Relaxed structures: Sc3C2F

Films of Sc3C2F with (11-20) faces were cut to different thicknesses. Each has the bulk's composition, and bare surfaces. Indices refer to the conventional cell of the ordered crystal (P-3m1). On the cubic axes of the simpler crystal in which C and F aren't told apart, (11-20) is of the type {110}. The in-plane lattice was held at the bulk's, and all atoms relaxed.

Sc3C2F (P-3m1), relaxed in PBEsol (Quantum ESPRESSO):
{"group": "P-3m1", "cell": {"a": 3.3, "c": 8.168}, "sites": [["C", "2d", "1/3", "2/3", 0.6757], ["F", "1a", 0, 0, 0], ["Sc", "1b", 0, 0, 0.5], ["Sc", "2d", "1/3", "2/3", 0.1966]]}

The (11-20) surface of Sc3C2F (P-3m1), 5.0 Å film, relaxed in PBEsol (Quantum ESPRESSO):
18
Lattice="8.1697 0 0 0 5.7145 0 0 0 16.3037" pbc="T T F"
C 2.803 0.855 6.58
Sc 7.097 1.148 6.552
Sc 3.796 2.662 6.552
C 8.09 2.955 6.58
Sc 1.362 4.762 6.649
F 5.446 4.762 6.824
C 8.136 0.108 8.152
Sc 1.362 1.905 8.152
F 5.446 1.905 8.152
C 2.757 3.702 8.152
Sc 6.958 3.903 8.152
Sc 3.935 5.621 8.152
F 5.446 4.762 9.48
C 2.803 0.855 9.723
C 8.09 2.955 9.723
Sc 1.362 4.762 9.655
Sc 7.097 1.148 9.752
Sc 3.796 2.662 9.752

The (11-20) surface of Sc3C2F (P-3m1), 6.6 Å film, relaxed in PBEsol (Quantum ESPRESSO):
24
Lattice="8.1697 0 0 0 5.7145 0 0 0 17.9556" pbc="T T F"
C 2.819 0.912 6.641
Sc 7.004 1.121 6.61
Sc 3.889 2.689 6.61
C 8.074 2.897 6.641
Sc 1.362 4.762 6.667
F 5.446 4.762 7.009
C 8.122 0.074 8.036
F 5.446 1.905 7.985
C 2.771 3.736 8.036
Sc 1.362 1.905 8.06
Sc 7.036 3.893 8.11
Sc 3.857 5.631 8.11
Sc 7.036 1.036 9.845
Sc 3.857 2.774 9.845
C 2.771 0.878 9.92
C 8.122 2.931 9.92
Sc 1.362 4.762 9.895
F 5.446 4.762 9.971
F 5.446 1.905 10.947
C 8.074 0.04 11.315
Sc 1.362 1.905 11.289
C 2.819 3.769 11.315
Sc 7.004 3.978 11.345
Sc 3.889 5.546 11.345

The (11-20) surface of Sc3C2F (P-3m1), 8.3 Å film, relaxed in PBEsol (Quantum ESPRESSO):
30
Lattice="8.1697 0 0 0 5.7145 0 0 0 19.6075" pbc="T T F"
C 2.793 0.893 6.596
Sc 7.062 1.13 6.578
Sc 3.83 2.679 6.578
C 8.1 2.916 6.596
Sc 1.362 4.762 6.65
F 5.446 4.762 6.947
F 5.446 1.905 7.943
C 8.135 0.063 8.088
Sc 1.362 1.905 8.118
C 2.758 3.746 8.088
Sc 7.007 3.858 8.103
Sc 3.886 5.667 8.103
C 2.841 0.932 9.804
Sc 7.092 0.983 9.804
Sc 3.801 2.827 9.804
C 8.052 2.878 9.804
Sc 1.362 4.762 9.804
F 5.446 4.762 9.804
C 8.135 0.063 11.519
Sc 1.362 1.905 11.489
C 2.758 3.746 11.519
Sc 7.007 3.858 11.505
Sc 3.886 5.667 11.505
F 5.446 1.905 11.665
F 5.446 4.762 12.66
C 2.793 0.893 13.011
Sc 7.062 1.13 13.03
Sc 3.83 2.679 13.03
C 8.1 2.916 13.011
Sc 1.362 4.762 12.957

The (11-20) surface of Sc3C2F (P-3m1), 9.9 Å film, relaxed in PBEsol (Quantum ESPRESSO):
36
Lattice="8.1697 0 0 0 5.7145 0 0 0 21.2593" pbc="T T F"
C 2.819 0.92 6.62
Sc 7.014 1.11 6.61
Sc 3.879 2.7 6.61
C 8.074 2.89 6.62
Sc 1.362 4.762 6.662
F 5.446 4.762 7.017
F 5.446 1.905 8.023
C 8.125 0.059 8.06
Sc 1.362 1.905 8.093
C 2.768 3.75 8.06
Sc 7.029 3.861 8.114
Sc 3.864 5.663 8.114
Sc 7.059 0.991 9.838
Sc 3.834 2.818 9.838
Sc 1.362 4.762 9.849
C 2.789 0.933 9.853
C 8.104 2.877 9.853
F 5.446 4.762 10.016
F 5.446 1.905 11.243
C 8.104 0.019 11.407
Sc 1.362 1.905 11.41
C 2.789 3.79 11.407
Sc 7.059 3.849 11.422
Sc 3.834 5.675 11.422
Sc 7.029 1.004 13.146
Sc 3.864 2.806 13.146
C 2.768 0.893 13.199
C 8.125 2.916 13.199
Sc 1.362 4.762 13.166
F 5.446 4.762 13.237
F 5.446 1.905 14.243
C 8.074 0.033 14.639
Sc 1.362 1.905 14.597
C 2.819 3.777 14.639
Sc 7.014 3.967 14.649
Sc 3.879 5.557 14.649
